Relaxed structures from a DFT study of these cases:
- a Si dangling bond (backed by two O and one Si) with added F near the interface of SiO2 on Si(111)
- a Si dangling bond (backed by two O and one Si) near the interface of SiO2 on Si(111)

They can include metastable forms and reference structures, such as a clean host or a free molecule. Learned potentials proposed many of the starting structures, and made any amorphous part.

A periodic cell (FH6O85Si182, charge -1), relaxed in r2SCAN:
274
Lattice="11.5491 0 0 0 13.3358 0 -0.2515 0.7446 30.4363" pbc="T T T"
Si 7.612 0.196 0.632
Si 9.539 3.625 0.553
Si 11.436 0.282 0.684
Si 1.953 3.45 0.727
Si 0.03 6.899 0.718
Si 3.752 6.936 0.723
Si 1.853 10.276 0.706
Si 5.607 10.33 0.687
Si 9.587 10.256 0.658
Si 3.778 0.386 0.769
Si 5.67 3.596 0.799
Si 7.614 6.852 0.833
Si 7.591 9.165 1.342
Si 7.643 2.457 1.376
Si 11.456 2.507 1.431
Si 1.847 12.52 1.426
Si 1.897 5.718 1.468
Si 9.61 5.809 1.47
Si 11.493 9.136 1.476
Si 3.75 9.153 1.515
Si 5.672 12.521 1.495
Si 9.54 12.465 1.463
Si 5.653 5.816 1.56
Si 3.817 2.498 1.74
Si 7.619 9.154 3.748
Si 7.645 2.471 3.769
Si 11.472 2.492 3.81
Si 1.877 5.774 3.831
Si 9.583 5.8 3.825
Si 11.481 9.139 3.829
Si 1.847 12.497 3.805
Si 9.548 12.47 3.816
Si 5.681 5.818 3.891
Si 3.774 9.151 3.86
Si 5.692 12.495 3.85
Si 3.793 2.485 4.031
Si 9.553 1.357 4.591
Si 7.634 4.697 4.581
Si 11.495 4.7 4.628
Si 1.851 8.011 4.61
Si 9.539 8.039 4.587
Si 5.71 8.054 4.623
Si 3.76 11.382 4.63
Si 7.62 11.359 4.6
Si 11.478 11.369 4.605
Si 1.825 1.362 4.655
Si 5.745 1.362 4.666
Si 3.777 4.718 4.719
Si 9.571 1.344 6.95
Si 7.66 4.692 6.94
Si 1.835 1.36 7.016
Si 5.725 1.357 7.011
Si -0.038 4.695 6.973
Si 3.789 4.7 7.048
Si 1.86 8.012 6.97
Si 9.548 8.043 6.961
Si 5.723 8.053 6.982
Si 3.769 11.375 6.994
Si 7.633 11.364 6.968
Si 11.482 11.365 6.968
Si 9.599 3.562 7.696
Si 7.647 0.243 7.776
Si 11.465 0.235 7.792
Si 3.778 0.259 7.788
Si 1.857 3.588 7.797
Si 5.726 3.583 7.761
Si 3.795 6.932 7.78
Si 7.634 6.932 7.764
Si 11.476 6.923 7.762
Si 1.843 10.237 7.751
Si 5.702 10.27 7.772
Si 9.559 10.26 7.767
F 7.812 4.626 9.402
Si 9.412 3.678 10.05
Si 1.812 3.577 10.149
Si 5.722 3.574 10.126
Si -0.03 6.949 10.132
Si 3.79 6.924 10.135
Si 1.836 10.255 10.11
Si 5.696 10.27 10.135
Si 9.559 10.265 10.14
Si 7.629 13.543 10.136
Si 3.769 0.276 10.16
Si 11.449 0.277 10.157
Si 7.648 6.944 10.155
Si 7.626 2.401 10.931
Si 3.773 2.524 10.891
Si 11.368 2.529 10.858
Si 1.874 5.805 10.914
Si 5.697 5.807 10.924
Si 9.614 5.871 10.936
Si -0.076 9.15 10.947
Si 3.762 9.15 10.881
Si 7.627 9.174 10.922
Si 1.831 12.47 10.883
Si 5.69 12.476 10.936
Si 9.54 12.471 10.964
Si -0.088 2.485 13.209
Si 3.806 2.536 13.241
Si 3.766 9.152 13.224
Si 1.831 12.448 13.232
Si 7.659 2.44 13.266
Si 1.882 5.81 13.28
Si 5.689 5.796 13.281
Si 9.603 5.843 13.267
Si -0.094 9.133 13.329
Si 7.641 9.175 13.287
Si 5.705 12.485 13.308
Si 9.506 12.485 13.343
Si 1.873 1.374 13.856
Si 7.671 4.691 13.934
Si 5.703 1.399 14.04
Si -0.046 4.691 14.04
Si 5.699 8.044 13.961
Si 3.765 11.357 14.031
Si 9.581 1.384 14.133
Si 1.869 8.03 14.059
Si 9.512 8.022 14.15
Si -0.117 11.371 14.076
Si 3.772 4.723 14.193
Si 7.59 11.357 14.205
Si 1.922 1.344 16.14
Si 7.697 4.658 16.252
Si 5.693 8.044 16.279
Si 5.704 1.407 16.381
Si -0.014 4.708 16.387
Si 1.884 8.035 16.416
Si 3.738 11.342 16.38
Si 11.377 11.363 16.436
Si 9.606 1.404 16.526
Si 9.476 7.953 16.542
Si 3.775 4.73 16.643
Si 7.549 11.335 16.633
Si 1.767 10.273 17.108
Si 0.065 13.62 17.089
Si 3.789 13.579 17.051
Si 1.817 3.45 17.17
Si 5.805 3.638 17.166
Si 9.617 3.677 17.25
Si 7.45 6.79 17.166
Si -0.04 6.928 17.178
Si 7.603 13.649 17.188
Si 3.852 7.048 17.321
Si 5.554 10.156 17.293
Si 9.495 10.166 17.326
H 3.738 13.599 18.531
O 6.92 6.469 18.726
O 1.654 10.311 18.746
O 0.538 13.785 18.676
O 7.417 0.548 18.818
O 1.53 2.996 18.754
O 6.157 3.866 18.777
O 9.733 3.908 18.895
O 4.13 7.439 18.931
O 5.235 9.854 18.913
O 9.573 9.948 18.98
Si 0.159 6.83 19.505
Si 1.196 1.633 19.565
Si 6.569 5.169 19.656
H 1.194 5.844 19.895
Si 4.529 8.726 19.87
O 10.242 6.29 20.05
O 0.593 8.29 20.132
O 7.975 11.672 20.079
Si 9.524 4.831 20.22
Si 1.609 9.563 20.166
Si 8.029 13.28 20.166
O 2.536 1.09 20.289
Si 8.904 10.387 20.382
O 9.542 13.791 20.363
O 7.93 4.903 20.488
O 3.134 9.188 20.552
O 0.129 1.923 20.74
O 5.308 5.373 20.668
O 7.987 9.246 21.062
O 5.528 8.488 21.151
O 1.108 10.651 21.244
O 7.205 13.771 21.432
Si 10.64 0.907 21.45
O 4.775 1.403 21.549
O 10.159 4.18 21.539
O 10.037 10.751 21.456
Si 3.176 1.47 21.71
Si -0.123 11.307 22.035
O -0.139 12.92 21.959
O 2.724 2.967 22.149
Si 6.706 9.171 22.051
Si 5.187 5.521 22.273
Si 6.035 0.885 22.403
O 1.374 6.804 22.592
O 6.301 10.648 22.588
O 10.011 1.794 22.661
O 6.633 6.114 22.67
O 3.933 6.45 22.745
Si 10.439 3.356 22.883
O 2.666 13.779 22.865
H 0.592 7.218 22.962
O 5.117 4.117 23.075
O 0.43 3.425 23.278
O 5.566 13.002 23.327
O 6.622 2.026 23.369
Si 1.998 3.392 23.541
O 7.088 8.427 23.462
Si 2.552 6.346 23.608
O -0.006 10.86 23.57
Si 6.038 11.576 23.881
Si 7.013 6.906 24.009
Si 5.997 3.284 24.139
O 9.694 4.033 24.132
O 2.46 4.814 24.088
Si 2.281 0.711 24.424
O 8.416 6.348 24.628
O 2.364 2.301 24.677
O 0.757 13.611 24.682
O 7.219 4.079 24.803
O 4.825 11.046 24.8
O 7.342 11.75 24.841
O 2.302 10.88 24.942
H 9.869 13.068 24.858
O 5.782 6.618 25.047
O 2.386 7.168 25.002
Si 0.719 10.591 24.974
Si 8.639 4.783 25.065
O 0.578 9.027 25.296
O 5.032 2.837 25.354
O 3.313 13.246 25.375
Si 3.551 11.657 25.587
Si 11.109 13.066 25.63
Si 1.478 7.947 26.088
O 0.028 11.562 26.067
Si 7.549 11.987 26.434
O 9.084 4.675 26.615
Si 5.725 6.261 26.634
O 7.532 13.558 26.808
Si 5.083 3.24 26.921
O 0.357 7.129 26.95
O 8.951 11.306 26.88
O 10.922 13.987 26.931
O 5.789 4.698 27.025
O 7.041 7.016 27.146
O 2.483 8.611 27.173
O 3.765 11.429 27.176
O 4.356 6.794 27.272
O 6.372 11.275 27.251
O 3.62 3.304 27.572
O 5.908 2.115 27.721
O 8.471 2.432 27.798
O 10.927 3.166 27.792
O 10.637 9.373 27.772
Si 7.306 1.351 27.946
O 1.552 1.763 27.903
Si 9.414 3.727 27.889
Si -0.048 1.667 28.032
Si 3.768 8.092 28.013
O 4.92 9.219 28.004
Si 5.032 10.829 27.995
O 9.475 7.053 28.074
Si 10.915 7.787 28.062
Si 9.316 10.273 28.071
O 8.071 9.238 28.215
Si 7.975 7.626 28.279
Si 2.678 2.621 28.683
O 9.219 4.452 29.325
O 9.473 11.101 29.443
O 7.327 14.046 29.425
O 11.07 1.083 29.473
O 0.022 7.616 29.518
O 3.37 7.709 29.514
O 5.079 11.345 29.512
O 3.507 1.562 29.598
O 1.977 3.802 29.564
H 1.622 10.976 29.649
O 7.279 7.226 29.661
H 5.25 4.356 29.753

A periodic cell (FH6O85Si182, charge -1), relaxed in r2SCAN:
274
Lattice="11.5491 0 0 0 13.3358 0 -0.2515 0.7446 30.4363" pbc="T T T"
Si 7.609 0.196 0.637
Si 9.536 3.625 0.556
Si 11.433 0.281 0.682
Si 1.95 3.452 0.73
Si 0.025 6.898 0.726
Si 3.748 6.934 0.727
Si 1.852 10.278 0.697
Si 5.605 10.335 0.679
Si 9.585 10.259 0.657
Si 3.776 0.388 0.771
Si 5.667 3.597 0.803
Si 7.612 6.852 0.836
Si 7.585 9.168 1.334
Si 7.64 2.457 1.379
Si 11.453 2.504 1.429
Si 1.845 12.52 1.425
Si 1.893 5.718 1.478
Si 9.604 5.807 1.482
Si 11.493 9.139 1.469
Si 3.749 9.156 1.505
Si 5.669 12.523 1.498
Si 9.538 12.467 1.468
Si 5.651 5.817 1.566
Si 3.814 2.5 1.743
Si 7.609 9.157 3.737
Si 7.644 2.464 3.771
Si 11.466 2.488 3.808
Si 1.872 5.776 3.841
Si 9.582 5.803 3.841
Si 11.482 9.141 3.822
Si 3.772 9.151 3.849
Si 1.846 12.496 3.803
Si 9.545 12.475 3.822
Si 5.678 5.823 3.898
Si 5.687 12.498 3.854
Si 3.789 2.487 4.034
Si 9.55 1.359 4.606
Si 7.627 4.688 4.582
Si 11.493 4.688 4.636
Si 1.853 8.018 4.609
Si 5.704 8.059 4.628
Si 9.533 8.055 4.574
Si 3.757 11.379 4.628
Si 7.616 11.359 4.598
Si 11.476 11.369 4.604
Si 1.821 1.361 4.654
Si 5.739 1.365 4.67
Si 3.775 4.72 4.723
Si 7.621 4.688 6.936
Si 9.545 8.068 6.939
Si 1.835 1.356 7.015
Si 5.724 1.358 7.017
Si 9.552 1.369 6.971
Si -0.049 4.687 6.978
Si 1.845 8.014 6.966
Si 5.729 8.036 6.987
Si 3.769 11.373 6.993
Si 7.62 11.36 6.966
Si 11.482 11.372 6.967
Si 3.78 4.715 7.053
Si 1.842 10.236 7.745
Si 7.641 0.235 7.766
Si 11.455 0.243 7.78
Si 3.777 0.256 7.783
Si 1.853 3.584 7.78
Si 5.717 3.59 7.758
Si 9.55 3.594 7.756
Si 7.652 6.913 7.779
Si 11.459 6.923 7.762
Si 3.784 6.951 7.766
Si 5.696 10.256 7.763
Si 9.552 10.271 7.754
F 9.527 5.846 8.573
Si 1.846 3.594 10.135
Si 5.742 3.598 10.11
Si 9.555 3.565 10.122
Si -0.033 6.946 10.141
Si 3.784 6.924 10.119
Si 1.839 10.244 10.105
Si 5.7 10.27 10.126
Si 9.557 10.252 10.131
Si 7.631 13.565 10.122
Si 11.457 13.57 10.144
Si 3.78 0.272 10.153
Si 7.597 6.948 10.164
Si 9.564 5.826 10.847
Si 7.647 2.445 10.899
Si -0.086 2.462 10.902
Si 3.802 2.522 10.89
Si 1.873 5.818 10.927
Si 5.686 5.809 10.928
Si 3.768 9.147 10.881
Si 7.621 9.17 10.933
Si 1.846 12.456 10.885
Si 5.703 12.479 10.934
Si -0.074 9.146 10.957
Si 9.529 12.464 10.961
Si -0.073 2.481 13.245
Si 3.82 2.538 13.242
Si 7.663 2.458 13.247
Si 9.589 5.828 13.212
Si 3.767 9.147 13.224
Si 1.835 12.44 13.235
Si 1.884 5.806 13.289
Si 5.691 5.787 13.287
Si -0.097 9.132 13.335
Si 7.644 9.168 13.295
Si 5.71 12.481 13.305
Si 9.507 12.481 13.341
Si 1.892 1.364 13.861
Si 7.677 4.695 13.944
Si 5.717 1.397 14.031
Si -0.059 4.703 14.034
Si 5.699 8.039 13.96
Si 3.77 11.352 14.032
Si 9.575 1.382 14.124
Si 1.869 8.029 14.061
Si 9.514 7.998 14.137
Si -0.116 11.369 14.081
Si 3.773 4.721 14.203
Si 7.592 11.352 14.205
Si 1.934 1.341 16.146
Si 7.696 4.653 16.259
Si 5.694 8.038 16.279
Si 5.715 1.407 16.374
Si -0.015 4.707 16.382
Si 1.885 8.033 16.418
Si 3.742 11.338 16.381
Si 11.379 11.361 16.439
Si 9.607 1.404 16.52
Si 9.477 7.945 16.533
Si 3.777 4.725 16.65
Si 7.551 11.331 16.632
Si 1.769 10.271 17.111
Si 0.068 13.619 17.084
Si 3.802 13.576 17.051
Si 1.815 3.451 17.169
Si 5.807 3.633 17.172
Si 7.452 6.786 17.169
Si -0.04 6.925 17.178
Si 7.609 13.645 17.187
Si 9.619 3.675 17.251
Si 3.853 7.044 17.323
Si 5.557 10.151 17.292
Si 9.496 10.158 17.321
H 3.762 13.601 18.531
O 6.92 6.465 18.728
O 1.655 10.311 18.748
O 0.536 13.789 18.672
O 7.422 0.544 18.816
O 1.522 2.999 18.752
O 6.157 3.859 18.784
O 9.735 3.904 18.896
O 4.132 7.435 18.933
O 5.239 9.849 18.912
O 9.571 9.939 18.974
Si 0.161 6.827 19.505
Si 1.194 1.636 19.563
Si 6.569 5.165 19.66
H 1.197 5.842 19.895
Si 4.533 8.722 19.871
O 10.245 6.285 20.052
O 0.595 8.287 20.131
O 7.978 11.669 20.075
Si 9.526 4.827 20.222
Si 1.612 9.561 20.168
Si 8.031 13.276 20.165
O 2.538 1.094 20.281
Si 8.906 10.381 20.378
O 9.543 13.788 20.364
O 7.932 4.9 20.489
O 3.137 9.185 20.551
O 0.13 1.919 20.743
O 5.309 5.371 20.671
O 7.989 9.241 21.06
O 5.53 8.484 21.151
O 1.112 10.647 21.248
O 10.041 10.745 21.449
O 7.204 13.769 21.428
Si 10.641 0.903 21.452
O 4.776 1.402 21.545
O 10.159 4.175 21.541
Si 3.176 1.471 21.705
Si -0.123 11.302 22.035
O -0.14 12.915 21.96
O 2.724 2.967 22.145
Si 6.71 9.168 22.051
Si 5.188 5.519 22.276
Si 6.034 0.882 22.4
O 1.375 6.805 22.594
O 6.306 10.645 22.586
O 10.012 1.79 22.663
O 6.634 6.111 22.671
O 3.933 6.448 22.748
Si 10.44 3.352 22.886
O 2.664 13.779 22.857
H 0.593 7.218 22.964
O 5.117 4.115 23.077
O 0.432 3.42 23.278
O 5.564 12.998 23.321
O 6.619 2.022 23.368
Si 2 3.39 23.539
O 7.092 8.423 23.461
Si 2.552 6.345 23.611
O -0.011 10.853 23.57
Si 6.039 11.574 23.878
Si 7.015 6.903 24.01
Si 5.997 3.28 24.141
O 9.696 4.03 24.135
O 2.459 4.813 24.087
Si 2.283 0.708 24.418
O 8.417 6.344 24.629
O 2.368 2.297 24.673
O 0.759 13.608 24.677
O 7.22 4.074 24.801
O 4.824 11.04 24.793
O 7.341 11.752 24.839
O 2.301 10.876 24.935
H 9.871 13.068 24.857
O 5.783 6.617 25.047
O 2.384 7.165 25.006
Si 0.718 10.588 24.974
Si 8.64 4.779 25.067
O 0.576 9.025 25.301
O 5.033 2.836 25.357
O 3.315 13.241 25.366
Si 3.55 11.652 25.58
Si 11.111 13.066 25.627
Si 1.477 7.945 26.093
O 0.029 11.562 26.066
Si 7.547 11.982 26.434
O 9.082 4.671 26.617
Si 5.726 6.263 26.635
O 7.527 13.551 26.815
Si 5.084 3.241 26.923
O 8.949 11.299 26.878
O 10.926 13.991 26.926
O 5.791 4.699 27.025
O 0.356 7.127 26.955
O 7.039 7.021 27.147
O 2.481 8.61 27.178
O 6.369 11.262 27.243
O 3.763 11.424 27.169
O 4.356 6.796 27.27
O 3.621 3.307 27.574
O 5.909 2.116 27.723
O 8.473 2.426 27.799
O 10.926 3.166 27.798
O 10.637 9.371 27.781
O 1.553 1.767 27.905
Si 9.411 3.724 27.892
Si 7.304 1.348 27.95
Si -0.048 1.667 28.033
Si 3.765 8.088 28.019
O 4.912 9.22 28.022
Si 5.029 10.829 27.995
O 9.472 7.05 28.072
Si 10.913 7.783 28.068
Si 9.315 10.273 28.075
O 8.072 9.237 28.226
Si 7.974 7.625 28.283
Si 2.679 2.625 28.686
O 9.212 4.451 29.327
O 9.47 11.109 29.442
O 7.324 14.046 29.43
O 11.069 1.076 29.47
O 0.015 7.606 29.525
O 3.365 7.692 29.517
O 5.079 11.362 29.505
O 3.508 1.567 29.601
O 1.977 3.806 29.567
H 1.62 10.985 29.639
O 7.281 7.218 29.665
H 5.248 4.357 29.757

A periodic cell (FH6O85Si182, charge -1), relaxed in r2SCAN:
274
Lattice="11.5491 0 0 0 13.3358 0 -0.2515 0.7446 30.4363" pbc="T T T"
Si 7.61 0.199 0.634
Si 9.536 3.626 0.553
Si 11.434 0.285 0.685
Si 1.95 3.453 0.727
Si 0.027 6.902 0.719
Si 3.75 6.936 0.727
Si 1.85 10.28 0.701
Si 5.605 10.333 0.683
Si 9.585 10.261 0.658
Si 3.776 0.39 0.768
Si 5.668 3.6 0.801
Si 7.611 6.854 0.834
Si 7.588 9.168 1.339
Si 7.64 2.459 1.378
Si 11.453 2.51 1.431
Si 1.845 12.523 1.425
Si 1.892 5.72 1.472
Si 9.607 5.811 1.47
Si 11.491 9.14 1.473
Si 3.746 9.156 1.509
Si 5.67 12.523 1.493
Si 9.538 12.47 1.467
Si 5.653 5.818 1.568
Si 3.814 2.501 1.739
Si 7.615 9.158 3.745
Si 7.642 2.475 3.77
Si 11.468 2.496 3.812
Si 1.87 5.775 3.834
Si 9.579 5.801 3.826
Si 11.479 9.143 3.825
Si 1.845 12.5 3.804
Si 5.689 12.497 3.847
Si 9.545 12.478 3.822
Si 5.687 5.817 3.9
Si 3.769 9.153 3.854
Si 3.79 2.489 4.031
Si 9.549 1.366 4.599
Si 7.64 4.694 4.599
Si 11.487 4.7 4.636
Si 1.847 8.014 4.608
Si 9.537 8.043 4.58
Si 5.704 8.058 4.617
Si 3.757 11.383 4.628
Si 7.617 11.363 4.599
Si 11.475 11.372 4.604
Si 1.822 1.366 4.654
Si 5.741 1.363 4.661
Si 3.773 4.724 4.715
Si 1.832 1.365 7.015
Si 5.716 1.353 7.004
Si 9.562 1.363 6.962
Si 3.772 4.707 7.041
Si 7.638 4.706 6.969
Si 11.489 4.696 6.985
Si 1.854 8.015 6.969
Si 5.711 8.068 6.973
Si 9.547 8.056 6.952
Si 3.764 11.377 6.993
Si 7.629 11.368 6.967
Si 11.478 11.372 6.967
Si 5.702 3.579 7.745
Si 9.569 3.579 7.736
Si 7.626 6.957 7.745
Si 7.641 0.247 7.774
Si 11.46 0.243 7.788
Si 3.772 0.259 7.788
Si 1.846 3.593 7.794
Si 3.79 6.938 7.779
Si 11.468 6.927 7.759
Si 1.837 10.239 7.75
Si 5.697 10.278 7.774
Si 9.556 10.267 7.766
F 7.623 4.742 9.348
Si 1.857 3.579 10.146
Si 5.759 3.611 10.101
Si 9.542 3.607 10.101
Si -0.049 6.936 10.128
Si 3.774 6.936 10.135
Si 7.627 6.901 10.128
Si 1.834 10.247 10.109
Si 5.712 10.264 10.136
Si 9.555 10.262 10.139
Si 7.634 13.561 10.134
Si 3.776 0.271 10.159
Si 11.459 0.252 10.152
Si 7.651 2.435 10.908
Si 3.82 2.521 10.886
Si 11.454 2.488 10.887
Si 1.865 5.808 10.912
Si 5.667 5.821 10.94
Si 9.59 5.838 10.91
Si -0.082 9.142 10.944
Si 7.636 9.144 10.914
Si 3.766 9.158 10.881
Si 1.84 12.459 10.885
Si 5.701 12.475 10.934
Si 9.538 12.47 10.962
Si 7.667 2.447 13.25
Si -0.073 2.479 13.233
Si 3.815 2.536 13.236
Si 9.597 5.835 13.249
Si 3.767 9.152 13.225
Si 1.835 12.444 13.234
Si 1.881 5.81 13.279
Si 5.681 5.801 13.291
Si -0.095 9.13 13.326
Si 7.643 9.173 13.279
Si 5.71 12.484 13.305
Si 9.508 12.484 13.342
Si 1.89 1.367 13.863
Si 7.667 4.693 13.933
Si 5.713 1.4 14.032
Si -0.049 4.695 14.037
Si 5.701 8.049 13.964
Si 3.769 11.356 14.033
Si 9.58 1.383 14.129
Si 1.87 8.031 14.058
Si 9.511 8.016 14.14
Si -0.115 11.369 14.075
Si 3.769 4.72 14.197
Si 7.592 11.353 14.202
Si 1.93 1.342 16.147
Si 7.697 4.658 16.251
Si 5.695 8.046 16.282
Si 5.712 1.408 16.374
Si -0.015 4.708 16.385
Si 1.885 8.035 16.415
Si 3.741 11.342 16.382
Si 11.379 11.361 16.435
Si 9.609 1.404 16.523
Si 9.477 7.949 16.534
Si 3.774 4.729 16.645
Si 7.551 11.334 16.631
Si 1.769 10.273 17.109
Si 0.068 13.619 17.086
Si 3.8 13.579 17.053
Si 1.816 3.451 17.17
Si 5.806 3.637 17.164
Si 9.617 3.676 17.248
Si 7.451 6.789 17.166
Si -0.04 6.928 17.176
Si 7.607 13.648 17.186
Si 3.853 7.048 17.32
Si 5.557 10.156 17.296
Si 9.496 10.162 17.321
H 3.758 13.601 18.533
O 6.921 6.468 18.726
O 1.654 10.31 18.746
O 0.537 13.785 18.675
O 7.419 0.546 18.816
O 1.522 2.998 18.753
O 6.155 3.865 18.776
O 9.732 3.906 18.893
O 4.132 7.439 18.931
O 5.235 9.856 18.915
O 9.572 9.942 18.974
Si 0.158 6.829 19.503
Si 1.194 1.634 19.564
Si 6.568 5.167 19.656
H 1.192 5.841 19.893
Si 4.53 8.725 19.87
O 10.241 6.287 20.049
O 0.591 8.288 20.131
O 7.977 11.67 20.073
Si 9.523 4.828 20.219
Si 1.609 9.561 20.166
Si 8.03 13.277 20.164
O 2.537 1.093 20.283
Si 8.905 10.383 20.377
O 9.542 13.789 20.363
O 7.93 4.9 20.487
O 3.134 9.185 20.551
O 0.129 1.92 20.742
O 5.308 5.373 20.668
O 7.987 9.243 21.059
O 5.527 8.486 21.151
O 1.109 10.648 21.245
O 7.203 13.768 21.429
Si 10.639 0.904 21.451
O 4.775 1.403 21.547
O 10.158 4.176 21.538
O 10.038 10.747 21.45
Si 3.176 1.47 21.706
Si 6.707 9.17 22.05
Si -0.124 11.303 22.034
O -0.141 12.916 21.959
O 2.724 2.967 22.147
Si 5.187 5.521 22.273
Si 6.034 0.883 22.401
O 1.375 6.808 22.592
O 6.303 10.647 22.586
O 10.01 1.791 22.662
O 6.633 6.113 22.669
O 3.933 6.449 22.747
Si 10.438 3.353 22.883
O 2.663 13.78 22.86
H 0.595 7.224 22.963
O 5.117 4.116 23.075
O 0.43 3.421 23.276
O 5.564 13 23.324
O 6.62 2.024 23.367
Si 1.998 3.391 23.539
O 7.089 8.426 23.461
Si 2.552 6.346 23.609
O -0.01 10.855 23.569
Si 6.038 11.575 23.879
Si 7.014 6.906 24.008
Si 5.997 3.282 24.139
O 9.694 4.032 24.131
O 2.457 4.814 24.086
Si 2.281 0.71 24.421
O 8.416 6.347 24.627
O 2.366 2.3 24.674
O 0.757 13.61 24.68
O 7.22 4.077 24.801
O 4.824 11.043 24.796
O 7.341 11.751 24.84
O 2.301 10.879 24.937
H 9.869 13.07 24.859
O 5.782 6.619 25.047
O 2.385 7.166 25.005
Si 0.718 10.59 24.973
Si 8.639 4.782 25.064
O 0.578 9.027 25.297
O 5.033 2.837 25.355
O 3.313 13.244 25.37
Si 3.55 11.655 25.582
Si 11.109 13.066 25.629
Si 1.477 7.945 26.091
O 0.028 11.562 26.065
Si 7.546 11.986 26.433
O 9.084 4.676 26.614
Si 5.726 6.263 26.633
O 7.527 13.556 26.81
Si 5.083 3.242 26.921
O 8.948 11.305 26.88
O 10.925 13.987 26.931
O 5.791 4.699 27.024
O 0.353 7.129 26.95
O 7.04 7.02 27.146
O 2.48 8.608 27.178
O 6.369 11.269 27.246
O 3.763 11.426 27.171
O 4.356 6.795 27.271
O 3.62 3.308 27.572
O 5.907 2.117 27.722
O 8.471 2.431 27.794
O 10.926 3.166 27.792
O 10.634 9.375 27.774
Si 7.304 1.351 27.947
O 1.552 1.766 27.903
Si 9.412 3.726 27.888
Si -0.048 1.668 28.033
Si 3.766 8.089 28.017
O 4.915 9.219 28.011
Si 5.029 10.828 27.994
O 9.472 7.054 28.077
Si 10.912 7.788 28.064
Si 9.314 10.275 28.073
O 8.07 9.24 28.221
Si 7.972 7.628 28.282
Si 2.678 2.625 28.683
O 9.215 4.451 29.324
O 9.471 11.107 29.443
O 7.327 14.049 29.426
O 11.069 1.085 29.473
O 0.022 7.617 29.519
O 3.37 7.7 29.518
O 5.077 11.351 29.508
O 3.506 1.567 29.598
O 1.975 3.805 29.564
H 1.618 10.983 29.644
O 7.274 7.226 29.663
H 5.248 4.363 29.755
